Relaxed point defects in PbZrO3 (Amm2)

Each is one defect in a periodic cell, named by the atoms that it adds and removes. Nearby atoms may have rearranged, and its site needn't be the most stable one. Unless it was free, the lattice is the bulk crystal's, which may come from another functional.

One Pb vacancy (O36Pb11Zr12, charge +1, atomic moments summing to 0.8 μB), loosely relaxed in r2SCAN:
59
Lattice="-4.1341 -8.8408 -3.0121 4.1341 -8.8408 3.0121 -4.1341 -2.9469 9.0362" pbc="T T T"
Zr -2.206 -8.84 -0.493
O -4.184 -9.013 -0.321
Pb -4.084 -11.771 0.001
O -1.988 -4.533 0.835
O -1.834 -10.375 0.897
O -2.237 -13.207 0.954
O -1.933 -7.355 0.983
O -4.141 -11.524 2.302
Zr 2.034 -5.649 2.35
O 0.011 -12.055 2.406
Zr 2.132 -11.897 2.397
Zr -2.061 -11.783 2.623
O 0.036 -6.114 2.553
Zr -2.03 -5.791 2.596
Pb -0.4 -8.654 2.67
Pb -0.02 -14.53 2.99
Pb -4.106 -8.807 2.984
O 2.294 -8.986 3.57
O -2.044 -16.026 3.882
O -1.995 -10.169 3.876
O -2.184 -7.409 3.867
O -1.923 -4.255 3.904
O -2.192 -13.279 3.97
O 2.163 -10.256 3.998
O -6.311 -10.225 3.968
O 0.055 -8.612 5.233
O -0.003 -14.568 5.343
O -4.147 -14.898 5.376
O -4.105 -8.873 5.361
Zr -6.256 -8.922 5.627
Zr -1.996 -8.842 5.629
Zr -2.102 -14.71 5.659
Zr -2.08 -2.941 5.685
Zr 2.044 -8.844 5.83
Pb -4.014 -6.098 5.846
Pb -3.977 -17.648 5.946
Pb -4.037 -11.795 6.017
Pb -0.023 -5.877 5.963
Pb -0.095 -11.822 6.052
O -2.014 -16.315 6.896
O -1.884 -10.38 6.942
O -2.124 -7.234 6.872
O -1.81 -4.475 6.933
O -2.191 -13.155 6.969
O -5.939 -13.139 6.981
O 1.738 -10.301 7.094
O -6.115 -10.187 7.176
O -4.121 -5.71 8.229
O -4.159 -17.518 8.434
O -0.003 -12.032 8.408
O -4.083 -11.579 8.38
Zr -2.109 -5.737 8.603
Pb -4.356 -9.135 8.729
Zr -2.032 -11.772 8.776
Pb -4.195 -14.546 8.901
O -1.866 -16.123 9.879
O -2.393 -13.318 10.014
O -1.996 -10.157 9.968
O -2.226 -7.229 10.024

One interstitial Zr atom (O36Pb12Zr13, charge +2), loosely relaxed in r2SCAN:
61
Lattice="-4.1341 -8.8408 -3.0121 4.1341 -8.8408 3.0121 -4.1341 -2.9469 9.0362" pbc="T T T"
O -4.131 -9.07 -0.684
Pb -3.61 -11.671 -0.499
Zr -2.047 -8.735 -0.408
O -1.966 -10.39 0.84
O -2.238 -13.185 0.867
O -2.271 -7.328 1.006
O -1.921 -4.333 1.038
O 0.041 -12.031 2.384
Zr -2.016 -11.759 2.416
Zr 2.17 -11.799 2.413
O 0.041 -6.17 2.371
O -4.099 -11.609 2.513
Zr -1.965 -6.082 2.589
Zr 2.115 -5.933 2.636
Pb -4.006 -14.549 2.907
Pb -0.045 -14.557 2.981
Pb -4.036 -9.005 2.967
Pb 0.13 -8.948 2.967
O -2.098 -13.416 3.76
O -6.351 -10.261 3.943
O -1.878 -10.187 3.866
O 2.236 -7.526 3.917
O -1.965 -4.367 3.907
O -1.798 -16.162 4.022
O 1.84 -10.449 4.122
O -2.365 -7.368 4.056
O -4.046 -14.833 5.402
O 0.07 -14.264 5.363
O -4.1 -9.233 5.413
O 0.021 -8.548 5.387
Zr 1.411 -11.936 5.501
Pb -1.434 -11.786 5.578
Zr -6.171 -8.83 5.608
Zr -2.019 -2.937 5.636
Zr -1.984 -14.856 5.707
Zr -2.027 -8.703 5.691
Zr 2.114 -8.739 5.662
Pb -3.996 -5.704 5.695
Pb -4.417 -11.738 5.775
Pb -8.167 -11.777 5.941
O -1.761 -16.397 6.909
O 1.895 -10.472 6.875
O -1.853 -4.563 6.857
O -6.213 -13.284 7.039
O -6.41 -10.352 6.966
O -2.304 -7.289 7.035
O -1.874 -10.094 7.244
O -2.089 -13.621 7.428
O -4.107 -17.464 8.32
O -4.125 -11.6 8.279
O -4.101 -5.565 8.348
O 0.003 -12.022 8.594
Zr -2.008 -5.888 8.575
Zr -2.042 -11.814 8.692
Pb -3.918 -14.688 8.772
Pb -3.785 -8.918 8.84
Pb -0.012 -9.004 8.907
O -1.933 -16.015 9.824
O -1.952 -10.182 9.955
O -2.258 -7.406 9.964
O -2.388 -13.126 10.218

One interstitial Zr atom (O36Pb12Zr13), loosely relaxed in r2SCAN:
61
Lattice="-4.1341 -8.8408 -3.0121 4.1341 -8.8408 3.0121 -4.1341 -2.9469 9.0362" pbc="T T T"
O -4.13 -8.669 -0.942
Zr -2.05 -8.848 -0.446
O -2.389 -7.252 0.89
O -2.429 -13.228 0.97
O -5.262 -10.308 0.986
O -2.311 -10.301 1.011
O -2.222 -4.29 1.049
O -0.026 -6.055 2.264
O 0.004 -11.967 2.438
Zr -2.159 -11.762 2.441
Zr 2.188 -11.765 2.385
Pb 0.033 -15.103 2.477
Pb -4.142 -8.956 2.56
Zr -2.029 -5.941 2.591
Zr 2.03 -5.9 2.592
Pb -0.06 -3.088 2.643
O -4.072 -11.591 3.003
Pb 0.103 -8.879 2.968
O -1.788 -16.181 3.931
O -6.47 -10.273 3.902
O 2.001 -7.478 3.906
O -1.838 -13.225 4.027
O 1.765 -10.376 3.981
O -2.136 -7.39 4.01
O -1.628 -4.38 3.969
O -1.563 -10.445 4.061
Zr 0.013 -12.403 4.498
O -4.143 -9.14 5.063
O -4.083 -14.894 5.198
O 0.005 -8.535 5.436
Zr -6.113 -8.786 5.535
Zr -1.965 -2.942 5.528
Zr -2.049 -14.729 5.591
O 0.022 -14.199 5.613
Zr -2.148 -8.924 5.585
Zr 2.128 -8.946 5.614
Pb -4.194 -11.677 5.693
Pb -0.049 -6.071 5.762
Pb -3.933 -5.706 5.797
Pb -4.129 -17.579 5.974
Pb 0.02 -10.736 6.75
O -6.101 -10.469 6.845
O -1.982 -4.623 6.831
O -1.987 -16.186 7.006
O -6.01 -13.289 7.033
O -2.481 -13.308 7.049
O -2.231 -7.478 7.034
O -2.953 -10.278 7.112
O -5.995 -7.458 7.055
O -4.075 -5.732 8.402
Zr -2.096 -11.716 8.53
Pb -3.95 -14.385 8.591
O 0.023 -12.22 8.625
Zr -2.005 -5.872 8.604
Pb -3.986 -20.336 8.687
O -4.127 -17.806 8.718
Pb -3.909 -8.766 8.691
O -4.196 -11.958 8.811
O -2.171 -13.397 9.888
O -1.936 -10.219 9.909
O -2.148 -7.425 9.97

One interstitial Zr atom (O36Pb12Zr13, charge +1, atomic moments summing to 0.6 μB), loosely relaxed in r2SCAN:
61
Lattice="-4.1341 -8.8408 -3.0121 4.1341 -8.8408 3.0121 -4.1341 -2.9469 9.0362" pbc="T T T"
O -4.102 -9.144 -0.725
Pb -3.635 -11.666 -0.645
Zr -2.015 -8.767 -0.414
O -2.144 -13.101 0.788
O -1.913 -10.403 0.865
O -2.228 -7.455 1.106
O -1.959 -4.336 1.107
O 0.046 -12.075 2.303
Zr -2.048 -11.763 2.448
Zr 2.19 -11.807 2.433
O -4.089 -11.685 2.625
O 0.031 -6.183 2.618
Zr -1.971 -6.071 2.565
Zr 2.103 -5.929 2.604
Pb -4.055 -14.59 2.777
Pb -0.044 -14.564 2.92
Pb -4.071 -8.918 2.912
Pb 0.158 -8.924 2.894
O -2.091 -13.651 3.567
O -1.827 -10.011 3.736
O -6.289 -10.225 3.953
O 2.326 -7.466 4.001
O -2.042 -4.369 3.956
O -1.68 -16.314 4.129
O 1.747 -10.455 4.149
O -2.489 -7.279 4.124
O -4.055 -14.899 5.294
O 0.066 -14.31 5.35
O 0.029 -8.448 5.446
Zr 1.321 -11.944 5.545
Pb -1.48 -11.717 5.491
O -4.089 -9.267 5.451
Pb -4.003 -5.844 5.536
Zr -1.995 -14.829 5.647
Zr -6.173 -8.811 5.602
Zr -2.026 -8.752 5.639
Pb -4.423 -11.714 5.723
Zr 2.137 -8.758 5.674
Zr -2.04 -2.934 5.658
O 1.955 -10.487 6.877
O -5.913 -7.257 6.923
O -1.986 -4.542 6.902
O -1.62 -16.257 7.021
O -6.413 -10.381 6.961
O -2.476 -7.269 6.986
O -6.076 -13.417 7.133
O -2.088 -13.442 7.237
O -1.963 -9.854 7.494
O -4.115 -11.552 8.295
O -4.079 -17.412 8.402
O 0.004 -11.796 8.536
Zr -2.003 -5.893 8.533
Pb -3.756 -8.862 8.607
Zr -2.044 -11.824 8.663
O -4.103 -5.566 8.658
Pb -0.093 -9.086 8.843
Pb -4.081 -20.548 8.926
Pb -4.107 -14.754 8.851
O -2.228 -7.488 9.912
O -1.91 -10.293 10.104
O -2.298 -13.178 10.179

One interstitial Zr atom (O36Pb12Zr13, charge -1, atomic moments summing to 0.7 μB), loosely relaxed in r2SCAN:
61
Lattice="-4.1341 -8.8408 -3.0121 4.1341 -8.8408 3.0121 -4.1341 -2.9469 9.0362" pbc="T T T"
O -4.118 -9.122 -0.669
Pb -3.58 -11.672 -0.394
Zr -2.014 -8.782 -0.432
O -1.951 -10.435 0.849
O -2.219 -13.174 0.861
O -2.21 -7.471 1.102
O -1.973 -4.31 1.082
O 0.035 -12.103 2.306
Zr 2.164 -11.794 2.418
O -4.082 -11.639 2.49
Zr -2.01 -11.821 2.597
Zr -1.985 -6.061 2.581
O 0.029 -6.129 2.564
Zr 2.125 -5.933 2.621
Pb -3.971 -8.881 2.815
Pb 0.157 -8.928 2.808
Pb -0.072 -14.641 2.881
O -2.148 -13.797 3.508
O -1.89 -9.898 3.606
O -2.088 -4.348 3.917
O -6.276 -10.258 3.974
O 2.355 -7.418 4.038
O -1.72 -16.342 4.133
O 1.755 -10.427 4.114
O -2.436 -7.285 4.11
O 0.081 -14.419 5.3
O -4.057 -14.972 5.388
O 0.042 -8.434 5.419
Zr 1.264 -11.918 5.501
Pb -1.484 -11.737 5.544
O -4.075 -9.227 5.498
Zr -1.998 -14.763 5.63
Zr -6.14 -8.797 5.551
Zr -2.006 -8.802 5.643
Pb -4.075 -5.812 5.606
Pb -4.394 -11.684 5.706
Zr 2.123 -8.765 5.673
Pb 0.031 -5.806 5.699
Zr -2.039 -2.916 5.655
Pb -8.166 -11.697 5.9
O 1.859 -10.488 6.879
O -1.809 -4.489 6.935
O -1.659 -16.306 6.974
O -6.438 -10.358 6.974
O -2.344 -7.233 6.955
O -6.155 -13.335 7.06
O -2.112 -13.676 7.467
O -1.929 -9.739 7.615
O -4.078 -17.476 8.346
O -4.113 -11.579 8.327
O -4.114 -5.568 8.43
Zr -2.028 -5.876 8.519
Zr -1.974 -11.762 8.553
Pb -3.724 -8.905 8.731
Pb -3.956 -14.629 8.815
O 0.031 -12.016 8.788
Pb -0.072 -8.807 8.864
O -1.842 -16.066 9.885
O -2.176 -7.467 9.914
O -2.017 -10.316 10.131
O -2.417 -13.189 10.155

One interstitial Zr atom (O36Pb12Zr13, charge -2), loosely relaxed in r2SCAN:
61
Lattice="-4.1341 -8.8408 -3.0121 4.1341 -8.8408 3.0121 -4.1341 -2.9469 9.0362" pbc="T T T"
O -2.839 -10.356 -1.943
O -4.131 -8.512 -0.607
Zr -1.983 -8.856 -0.434
Pb -3.906 -11.628 -0.223
O 0.038 -8.307 0.237
Zr 0.022 -12.652 0.479
O -1.945 -13.177 0.934
O -1.998 -4.519 0.984
O -2.472 -10.271 1.082
O -2.317 -7.395 1.073
O 0.009 -11.761 2.333
O -0.023 -6.126 2.335
O -4.146 -11.984 2.528
Zr 2.038 -5.997 2.516
Pb 0.036 -8.683 2.607
Zr -2.07 -5.848 2.643
Zr -2.138 -11.785 2.744
Zr 2.163 -11.763 2.729
Pb -3.812 -8.725 2.664
Pb 0.024 -15.025 3.036
O -1.975 -15.984 3.811
O -2.074 -10.182 3.936
O -2.033 -7.456 3.943
O 1.923 -7.521 3.851
O -2.252 -4.382 4.042
O -6.397 -10.324 4.056
O 2.276 -10.329 4.119
O -1.825 -1.424 4.101
O -2.106 -13.154 4.214
O -4.146 -15.097 5.048
O -0.003 -14.804 5.365
O -4.104 -8.673 5.445
Zr -6.065 -8.926 5.524
Pb -4.038 -11.657 5.634
Zr -2.023 -8.858 5.643
Zr 2.114 -8.89 5.648
Zr -2.117 -14.751 5.741
O 0.032 -8.735 5.699
Zr -2.037 -2.99 5.654
Pb 0.114 -6.183 5.872
Pb 0.017 -11.951 5.996
Pb -4.028 -5.967 5.968
O -2.009 -16.442 6.845
O -2.278 -10.47 6.928
O -2.154 -7.29 6.932
O -5.989 -10.427 6.993
O -1.34 -13.288 7.118
O -2.286 -4.429 7.116
Pb -4.155 -13.73 7.635
O 0.039 -11.454 8.318
O -4.162 -6.09 8.355
O -4.113 -17.457 8.59
Zr -2.072 -11.872 8.666
Zr -2.023 -5.929 8.69
Pb 0.145 -9.054 8.82
Pb -4.133 -3.049 8.844
Pb -4.057 -8.861 8.873
O -2.166 -16.098 9.926
O -1.762 -10.154 9.948
O -2.334 -7.474 9.981
O -1.794 -13.095 10.267
